Relaxed point defects in AgZn19Ge20N40 (P1)

Each is one defect in a periodic cell, named by the atoms that it adds and removes. Nearby atoms may have rearranged, and its site needn't be the most stable one. Unless it was free, the lattice is the bulk crystal's, which may come from another functional.

One N vacancy (Ag2Ge40N79Zn38, net moment 1 μB), relaxed in r2SCAN:
159
Lattice="-7.043 -9.8163 0.0104 4.9346 1.9753 -11.0201 19.7179 -5.8948 -22.0638" pbc="T T T"
Zn 21.97 -6.931 -31.896
Ge 17.794 -10.373 -30.988
N 19.022 -8.982 -30.763
Zn 22.518 -4.293 -30.237
N 17.664 -11.355 -29.401
Zn 18.329 -7.704 -29.322
N 19.642 -6.126 -29.186
Ge 16.012 -11.411 -28.56
N 15.463 -9.673 -28.146
Zn 18.856 -5.058 -27.646
N 18.309 -8.686 -27.522
N 20.005 -3.381 -27.452
Zn 14.816 -13.977 -27.111
N 16.135 -12.414 -26.988
Ge 16.538 -8.764 -26.923
N 15.886 -7.041 -26.7
Ge 19.529 -7.887 -26.361
Ge 12.328 -12.248 -25.986
N 18.995 -6.151 -25.924
N 13.399 -10.743 -25.738
Zn 15.34 -11.344 -25.46
N 16.498 -9.668 -25.292
Zn 17.051 -6.144 -25.273
N 16.278 -4.29 -24.957
Ge 20.079 -5.245 -24.706
N 12.372 -13.339 -24.474
Ge 12.865 -9.591 -24.367
N 14.088 -8.202 -24.161
Ge 15.846 -8.731 -23.833
N 15.46 -12.434 -23.736
N 16.93 -7.249 -23.553
Zn 17.584 -3.484 -23.604
Zn 13.527 -12.425 -23.057
N 9.85 -11.429 -23.063
N 12.746 -10.563 -22.786
Zn 13.43 -6.926 -22.696
N 14.751 -5.349 -22.567
Ge 15.109 -1.658 -22.487
N 15.878 -9.796 -22.306
Ge 16.4 -6.114 -22.175
N 17.712 -4.808 -22.065
Ge 11.096 -10.592 -21.939
Ge 12.406 -15.042 -21.609
N 10.531 -8.862 -21.522
Zn 14.049 -9.775 -21.414
N 13.427 -13.509 -21.326
Zn 13.949 -4.28 -21.028
N 13.382 -7.903 -20.897
Zn 8.591 -8.862 -20.848
N 14.917 -2.51 -20.849
Ag 9.805 -13.284 -20.6
N 16.267 -7.054 -20.571
N 11.273 -11.514 -20.365
Ge 11.61 -7.976 -20.288
N 10.964 -6.253 -20.079
Ge 11.41 -2.592 -19.92
Ge 14.603 -7.102 -19.741
N 12.569 -1.131 -19.713
Ge 7.318 -11.428 -19.354
N 14.055 -5.368 -19.308
Zn 9.125 -6.175 -19.215
N 8.432 -9.951 -19.112
Zn 10.391 -10.555 -18.851
N 9.838 -14.289 -18.593
N 11.564 -8.868 -18.648
Zn 12.117 -5.377 -18.644
N 11.368 -3.524 -18.297
Zn 4.945 -9.654 -18.247
N 6.259 -8.086 -18.155
Ge 15.106 -4.461 -18.068
N 7.419 -12.543 -17.859
Ge 7.923 -8.794 -17.736
N 9.146 -7.404 -17.538
Ge 9.691 -3.572 -17.487
Ge 10.906 -7.925 -17.195
N 9.151 -1.821 -17.074
Zn 12.65 -2.697 -16.956
N 11.984 -6.433 -16.901
Zn 5.497 -6.996 -16.622
Zn 8.592 -11.635 -16.45
N 4.935 -10.639 -16.46
N 6.661 -5.322 -16.448
N 7.813 -9.779 -16.151
Zn 8.485 -6.128 -16.076
N 9.798 -4.564 -15.917
Ge 10.22 -0.903 -15.85
N 2.509 -9.001 -15.648
Ge 11.455 -5.289 -15.521
Ge 6.159 -9.833 -15.312
N 12.67 -3.893 -15.301
Ge 5.998 -4.392 -14.989
N 5.619 -8.094 -14.894
Zn 9.124 -8.98 -14.796
N 7.064 -2.888 -14.697
Zn 9.005 -3.479 -14.404
N 8.464 -7.109 -14.278
Zn 3.676 -8.088 -14.224
N 10.17 -1.802 -14.22
N 2.885 -6.241 -13.952
Zn 4.957 -12.42 -13.849
N 6.268 -10.848 -13.749
Ge 6.698 -7.192 -13.67
N 6.037 -5.469 -13.467
Ge 6.515 -1.746 -13.326
Ge 9.682 -6.313 -13.114
N 7.739 -0.355 -13.125
Ge 2.465 -10.656 -12.766
N 9.129 -4.576 -12.686
Zn 4.197 -5.458 -12.59
N 3.537 -9.162 -12.495
Zn 5.482 -9.75 -12.224
N 3.497 -3.565 -12.135
N 6.682 -8.1 -12.041
Zn 7.183 -4.578 -12.026
Zn 0.077 -8.885 -11.654
N 6.381 -2.73 -11.728
N 1.357 -7.297 -11.541
Ge 1.744 -3.651 -11.472
N 2.479 -11.734 -11.248
Ge 3.028 -7.986 -11.113
N 4.269 -6.635 -10.961
Ge 4.699 -2.806 -10.933
Ge 5.99 -7.161 -10.593
N 4.206 -1.059 -10.475
Zn 7.688 -1.926 -10.372
N 7.073 -5.665 -10.293
Zn 0.637 -6.196 -9.996
N 0.007 -9.864 -9.852
N 1.745 -4.501 -9.825
N 2.888 -8.984 -9.533
Ag 3.997 -4.734 -9.373
Ge 5.288 -0.143 -9.259
N -2.402 -8.238 -9.034
Ge 1.232 -9.047 -8.704
Ge 1.062 -3.596 -8.373
N 0.7 -7.306 -8.279
N 2.119 -2.084 -8.082
Zn 4.002 -2.653 -7.692
Zn -1.242 -7.304 -7.622
N 3.559 -6.301 -7.646
N 5.215 -1.048 -7.622
Ge 1.792 -6.391 -7.073
N 1.107 -4.678 -6.85
Ge 1.577 -0.946 -6.7
N 2.814 0.428 -6.495
Ge -2.466 -9.892 -6.146
Zn -0.733 -4.663 -5.986
N -1.388 -8.397 -5.892
Zn 2.25 -3.789 -5.409
N 1.472 -1.932 -5.121
Ge -1.928 -7.246 -4.517
N -0.701 -5.858 -4.323
Zn 2.78 -1.13 -3.763
N -4.924 -9.073 -3.253
Zn -1.385 -4.565 -2.894
N -0.074 -3.005 -2.733
Ge -3.703 -8.274 -2.092
Zn -0.842 -1.925 -1.203
N 0.362 -0.277 -1.018
